Relaxed point defects in GaAl3N4 (I-42m)

Each is one defect in a periodic cell, named by the atoms that it adds and removes. Nearby atoms may have rearranged, and its site needn't be the most stable one. Unless it was free, the lattice is the bulk crystal's, which may come from another functional.

One interstitial Li atom (Al60Ga20LiN80, charge +1), relaxed in r2SCAN:
161
Lattice="8.8036 4.4018 -8.7998 4.4018 -8.8036 -8.7998 -4.4018 8.8036 -8.7998" pbc="T T T"
N 7.735 5.474 -23.123
Ga 6.6 2.212 -21.982
Ga 6.604 6.603 -22.001
N 5.47 1.069 -20.873
N 9.882 1.073 -20.869
N 7.737 3.334 -20.871
N 5.474 5.467 -20.879
Al 6.603 0 -19.799
Al 4.4 2.198 -19.8
Al 8.804 2.199 -19.799
Al 6.605 4.401 -19.8
Al 4.406 6.593 -19.81
N 9.938 -1.131 -18.727
N 3.268 1.13 -18.726
N 7.675 1.128 -18.727
N 5.537 3.266 -18.729
N 3.283 5.509 -18.738
N 7.678 5.529 -18.728
N 5.551 7.661 -18.739
Al 11.003 -2.203 -17.601
Ga 0.011 0.019 -17.603
Ga 4.405 0.004 -17.602
Ga 8.802 -0.005 -17.602
Al 2.203 2.202 -17.601
Al 6.607 2.198 -17.601
Ga 4.416 4.385 -17.599
Al 2.201 6.496 -17.601
Al 6.618 6.592 -17.6
Ga 4.514 8.802 -17.602
N 9.933 -3.272 -16.475
N 3.275 -1.127 -16.475
N 7.671 -1.132 -16.475
N 1.133 1.136 -16.474
N 5.535 1.132 -16.475
N 9.931 1.126 -16.475
N 3.274 3.271 -16.475
N 7.673 3.273 -16.476
N 1.12 5.509 -16.464
N 5.527 5.54 -16.479
N 3.245 7.692 -16.494
N 5.55 9.946 -16.465
N 3.283 12.097 -16.464
Al 11.003 -4.388 -15.39
Al 4.403 -2.202 -15.404
Al 8.803 -2.2 -15.403
Al 2.201 0.002 -15.403
Al 6.603 0 -15.404
Al 11.004 -0.002 -15.403
Al 0 2.201 -15.397
Al 4.403 2.199 -15.403
Al 8.802 2.201 -15.404
Al 2.203 4.387 -15.39
Al 6.603 4.406 -15.404
Al 4.399 6.606 -15.404
Al 4.406 11.012 -15.392
Al 2.201 8.803 -15.292
N 9.878 -5.48 -14.333
N 3.338 -3.329 -14.323
N 7.736 -3.338 -14.334
N 1.075 -1.07 -14.324
N 5.472 -1.072 -14.33
N 9.878 -1.073 -14.331
N 3.328 1.072 -14.332
N 7.734 1.07 -14.33
N 1.07 3.329 -14.323
N 5.47 3.337 -14.333
N 3.329 5.479 -14.333
N 7.732 5.472 -14.327
N 1.059 7.721 -14.304
N 5.466 7.739 -14.334
N 3.343 9.885 -14.304
Al 4.405 -4.402 -13.199
Al 8.804 -4.407 -13.206
Ga 2.207 -2.201 -13.197
Ga 6.601 -2.215 -13.22
Al 0.001 0.001 -13.201
Al 4.392 -0.001 -13.218
Al 8.814 0 -13.217
Ga 2.201 2.2 -13.201
Ga 6.606 2.214 -13.221
Al 0 4.401 -13.201
Al 4.402 4.407 -13.206
Al 8.801 4.401 -13.199
Ga 2.204 6.591 -13.182
Ga 6.603 6.607 -13.206
Al -0.012 8.803 -13.185
Al 4.415 8.804 -13.185
N 3.332 -5.471 -12.077
N 7.735 -5.479 -12.082
N 5.477 -3.328 -12.07
N 3.341 -1.066 -12.069
N 7.744 -1.082 -12.098
N 1.069 1.071 -12.078
N 5.461 1.083 -12.099
N 9.865 1.066 -12.069
N -1.068 3.33 -12.078
N 3.331 3.337 -12.079
N 7.729 3.327 -12.07
N 1.067 5.47 -12.071
N 5.471 5.479 -12.082
N -1.078 7.731 -12.069
N 3.333 7.734 -12.073
Al 6.602 0 -11.111
Al 4.402 -6.603 -11.007
Al 2.206 -4.402 -10.999
Al 6.604 -4.418 -11.013
Al 4.407 -2.2 -10.999
Al 2.188 -0.002 -11.012
Al 0 2.201 -11.003
Al 4.398 2.21 -11.01
Al 8.799 2.2 -10.999
Al -2.188 4.404 -11.013
Al 2.199 4.402 -11
Al 6.602 4.418 -11.014
Al -0.001 6.604 -10.999
Al 4.404 6.605 -11
Al -2.206 8.803 -10.999
N 5.533 -5.535 -9.93
N 3.281 -3.268 -9.923
N 1.134 -1.133 -9.927
N 5.559 -1.112 -9.909
N 3.253 1.142 -9.939
N 7.647 1.111 -9.909
N 1.126 3.274 -9.928
N 5.522 3.293 -9.938
N -1.133 5.534 -9.927
N 3.267 5.537 -9.929
N 7.673 5.534 -9.93
N -3.28 7.669 -9.923
N 1.129 7.674 -9.927
Ga 4.392 -4.422 -8.804
Al 2.189 -2.214 -8.803
Ga 0.002 -0.003 -8.802
Ga 4.291 0 -8.802
Li 6.604 0 -8.802
Al 2.187 2.211 -8.8
Al 6.604 2.307 -8.801
Ga -0.001 4.404 -8.802
Ga 4.389 4.418 -8.799
Al -2.189 6.615 -8.803
Al 2.198 6.605 -8.802
N 3.269 -5.538 -7.674
N 3.254 -1.143 -7.664
N 1.131 1.13 -7.674
N 5.559 1.112 -7.694
N -1.13 3.271 -7.674
N 3.277 3.263 -7.679
N 1.131 5.53 -7.677
Al 4.398 -2.21 -6.593
Al 2.187 -0.001 -6.59
Al 0 2.201 -6.598
Al 4.405 2.197 -6.603
Al -2.186 4.402 -6.591
Al 2.201 4.397 -6.604
N 3.327 -3.333 -5.524
N 1.065 -1.074 -5.523
N 3.338 1.063 -5.535
N 1.072 3.331 -5.527
Ga 2.196 -2.201 -4.398
Ga 2.202 2.196 -4.406
N 1.07 1.068 -3.277
